Relaxed structures from a DFT study of Ga on Si's site next to interstitial H in Si (Fd-3m)

They can include metastable forms, forms that only their symmetry keeps from distorting, and reference structures, such as a clean host or a free molecule. Many lattices were held, and may come from another functional. Learned potentials proposed many of the starting structures, and made any amorphous part.

A supercell with the defect (1 Ga, 1 H and 63 Si atoms), relaxed in r2SCAN:
65
Lattice="10.8884 0 0 0 0 10.8885 0 -10.8885 0" pbc="T T T"
Si 0.681 -10.203 0.681
Si 6.188 -10.148 0.738
Si 3.405 -7.49 0.678
Si 8.853 -7.474 0.683
Si 0.683 -4.768 0.677
Si 6.117 -4.763 0.68
Si 8.855 -2.039 0.677
Si 3.323 -2.081 0.759
Si 10.207 -8.843 2.04
Si 2.048 -6.124 2.036
Si 7.485 -6.118 2.042
Si 4.758 -3.403 2.05
Si 10.214 -3.402 2.038
Si 4.779 -8.824 2.06
Si 2.001 -0.682 2.081
Si 7.503 -0.68 2.05
Si 3.401 -10.203 3.401
Si 8.855 -10.214 3.408
Si 0.682 -7.484 3.399
Si 6.123 -7.476 3.413
Si 3.406 -4.768 3.402
Si 8.849 -4.761 3.4
Si 0.655 -2.044 3.429
Si 6.125 -2.039 3.399
Si 4.758 -6.132 4.75
Si 2.043 -8.842 4.762
Si 7.489 -8.847 4.758
Si 10.212 -6.122 4.759
Si 2.046 -3.401 4.759
Si 7.487 -3.399 4.757
Si 4.765 -0.676 4.755
Si 10.199 -0.678 4.774
Si 0.676 -10.212 6.116
Si 6.109 -10.195 6.119
Si 3.399 -7.473 6.117
Si 8.853 -7.494 6.12
Si 0.682 -4.76 6.122
Si 6.135 -4.802 6.087
Si 3.407 -2.038 6.117
Si 8.844 -2.041 6.127
Si 4.761 -3.466 7.419
Si 4.757 -8.821 7.472
Si 10.214 -8.848 7.483
Si 2.04 -6.118 7.486
Si 7.495 -6.135 7.479
Si 10.214 -3.4 7.484
Si 2.033 -0.679 7.468
Si 7.504 -0.642 7.466
Si 6.302 -2.24 8.67
Si 3.344 -10.146 8.783
Si 0.669 -7.475 8.848
Si 6.125 -7.485 8.846
Si 8.884 -4.801 8.84
Si 0.685 -2.04 8.846
Si 8.853 -10.197 8.861
Si 3.404 -4.764 8.854
H 5.305 -1.682 9.655
Si 2.022 -8.822 10.193
Si 7.5 -8.822 10.213
Si 4.766 -6.126 10.206
Si 10.222 -6.132 10.216
Si 7.551 -3.464 10.213
Si 2.035 -3.403 10.212
Si 10.217 -0.678 10.206
Ga 4.504 -0.407 10.466

A supercell with the defect (1 Ga, 1 H and 63 Si atoms), relaxed in HSE06:
65
Lattice="10.8884 0 0 0 0 10.8885 0 -10.8885 0" pbc="T T T"
Si 0.682 -10.204 0.681
Si 6.196 -10.142 0.744
Si 3.405 -7.49 0.678
Si 8.855 -7.472 0.683
Si 0.683 -4.768 0.677
Si 6.117 -4.764 0.68
Si 8.855 -2.04 0.678
Si 3.322 -2.081 0.761
Si 10.208 -8.843 2.04
Si 2.048 -6.124 2.035
Si 7.485 -6.118 2.042
Si 4.758 -3.403 2.05
Si 10.214 -3.402 2.038
Si 4.779 -8.822 2.06
Si 2 -0.683 2.082
Si 7.506 -0.681 2.052
Si 3.4 -10.203 3.4
Si 8.856 -10.214 3.409
Si 0.682 -7.485 3.399
Si 6.123 -7.475 3.414
Si 3.406 -4.768 3.402
Si 8.849 -4.76 3.4
Si 0.653 -2.044 3.43
Si 6.124 -2.039 3.399
Si 4.758 -6.13 4.749
Si 2.043 -8.842 4.761
Si 7.489 -8.847 4.758
Si 10.212 -6.122 4.759
Si 2.046 -3.401 4.758
Si 7.487 -3.398 4.757
Si 4.765 -0.676 4.754
Si 10.198 -0.679 4.776
Si 0.675 -10.213 6.116
Si 6.108 -10.195 6.118
Si 3.398 -7.471 6.115
Si 8.852 -7.494 6.12
Si 0.681 -4.76 6.121
Si 6.135 -4.803 6.087
Si 3.407 -2.039 6.117
Si 8.842 -2.041 6.129
Si 4.762 -3.467 7.418
Si 4.757 -8.818 7.469
Si 10.214 -8.847 7.482
Si 2.04 -6.117 7.485
Si 7.495 -6.135 7.479
Si 10.214 -3.399 7.484
Si 2.032 -0.679 7.466
Si 7.503 -0.641 7.467
Si 6.301 -2.243 8.672
Si 3.34 -10.141 8.778
Si 0.668 -7.474 8.847
Si 6.125 -7.485 8.846
Si 8.886 -4.802 8.839
Si 0.684 -2.04 8.846
Si 8.853 -10.197 8.861
Si 3.403 -4.764 8.853
H 5.299 -1.712 9.666
Si 2.021 -8.821 10.192
Si 7.503 -8.819 10.212
Si 4.766 -6.125 10.205
Si 10.224 -6.131 10.215
Si 7.554 -3.467 10.212
Si 2.035 -3.402 10.212
Si 10.217 -0.678 10.206
Ga 4.508 -0.4 10.465

A supercell with the defect (1 Ga, 1 H and 63 Si atoms), relaxed in PBEsol:
65
Lattice="10.8884 0 0 0 0 10.8885 0 -10.8885 0" pbc="T T T"
Si 0.682 -10.199 0.679
Si 6.204 -10.155 0.731
Si 3.411 -7.494 0.675
Si 8.855 -7.463 0.685
Si 0.69 -4.769 0.675
Si 6.115 -4.758 0.679
Si 8.86 -2.042 0.677
Si 3.323 -2.066 0.757
Si 4.785 -8.832 2.05
Si 10.207 -8.839 2.038
Si 2.053 -6.126 2.033
Si 7.484 -6.111 2.043
Si 4.756 -3.395 2.045
Si 10.219 -3.404 2.036
Si 1.996 -0.676 2.084
Si 7.513 -0.684 2.053
Si 3.402 -10.199 3.398
Si 8.862 -10.215 3.409
Si 0.683 -7.482 3.397
Si 6.128 -7.481 3.407
Si 3.41 -4.768 3.397
Si 8.85 -4.754 3.402
Si 0.653 -2.046 3.432
Si 6.124 -2.036 3.397
Si 4.761 -6.133 4.742
Si 2.044 -8.838 4.76
Si 7.494 -8.848 4.756
Si 10.212 -6.12 4.758
Si 2.049 -3.403 4.756
Si 7.486 -3.392 4.759
Si 4.764 -0.673 4.752
Si 10.193 -0.684 4.782
Si 0.678 -10.212 6.112
Si 6.103 -10.185 6.115
Si 3.395 -7.462 6.113
Si 8.855 -7.492 6.119
Si 0.678 -4.753 6.12
Si 6.137 -4.803 6.083
Si 3.408 -2.039 6.114
Si 8.824 -2.031 6.144
Si 4.764 -3.464 7.415
Si 4.754 -8.81 7.466
Si 10.217 -8.847 7.479
Si 2.038 -6.109 7.485
Si 7.497 -6.134 7.477
Si 10.208 -3.392 7.483
Si 2.032 -0.681 7.462
Si 7.483 -0.623 7.485
Si 6.281 -2.229 8.693
Si 3.353 -10.153 8.772
Si 0.677 -7.479 8.845
Si 6.125 -7.481 8.845
Si 8.89 -4.803 8.837
Si 0.684 -2.037 8.844
Si 8.855 -10.188 8.864
Si 3.405 -4.758 8.852
H 5.216 -1.838 9.749
Si 2.033 -8.83 10.189
Si 7.504 -8.812 10.213
Si 4.767 -6.123 10.204
Si 10.231 -6.133 10.212
Si 7.556 -3.466 10.212
Si 2.037 -3.397 10.212
Si 10.217 -0.675 10.205
Ga 4.532 -0.414 10.441

A supercell with the defect (1 Ga, 1 H and 63 Si atoms), relaxed in RPBE:
65
Lattice="10.8884 0 0 0 0 10.8885 0 -10.8885 0" pbc="T T T"
Si 0.683 -10.202 0.679
Si 6.206 -10.142 0.741
Si 3.408 -7.494 0.676
Si 8.856 -7.469 0.685
Si 0.687 -4.769 0.676
Si 6.117 -4.762 0.679
Si 8.859 -2.041 0.676
Si 3.319 -2.082 0.762
Si 10.209 -8.843 2.039
Si 2.051 -6.126 2.034
Si 7.484 -6.116 2.043
Si 4.759 -3.402 2.048
Si 10.217 -3.404 2.037
Si 4.783 -8.825 2.058
Si 1.997 -0.681 2.084
Si 7.511 -0.683 2.053
Si 3.402 -10.202 3.398
Si 8.859 -10.214 3.409
Si 0.684 -7.483 3.397
Si 6.125 -7.475 3.413
Si 3.407 -4.768 3.399
Si 8.85 -4.758 3.401
Si 0.651 -2.045 3.432
Si 6.125 -2.038 3.398
Si 4.758 -6.131 4.748
Si 2.044 -8.842 4.76
Si 7.491 -8.847 4.757
Si 10.212 -6.122 4.758
Si 2.047 -3.402 4.757
Si 7.487 -3.396 4.758
Si 4.765 -0.675 4.753
Si 10.194 -0.681 4.78
Si 0.676 -10.212 6.113
Si 6.107 -10.191 6.116
Si 3.396 -7.467 6.114
Si 8.854 -7.494 6.118
Si 0.68 -4.757 6.12
Si 6.137 -4.802 6.085
Si 3.408 -2.039 6.115
Si 8.833 -2.037 6.137
Si 4.761 -3.467 7.417
Si 4.756 -8.814 7.466
Si 10.216 -8.848 7.481
Si 2.037 -6.115 7.485
Si 7.496 -6.135 7.477
Si 10.211 -3.397 7.484
Si 2.031 -0.682 7.462
Si 7.492 -0.633 7.476
Si 6.292 -2.239 8.68
Si 3.342 -10.142 8.769
Si 0.67 -7.475 8.847
Si 6.125 -7.483 8.845
Si 8.888 -4.803 8.838
Si 0.684 -2.039 8.844
Si 8.854 -10.193 8.862
Si 3.403 -4.763 8.852
H 5.269 -1.755 9.7
Si 2.024 -8.824 10.19
Si 7.505 -8.815 10.211
Si 4.766 -6.125 10.205
Si 10.225 -6.132 10.216
Si 7.555 -3.467 10.213
Si 2.035 -3.402 10.211
Si 10.217 -0.677 10.205
Ga 4.508 -0.394 10.466
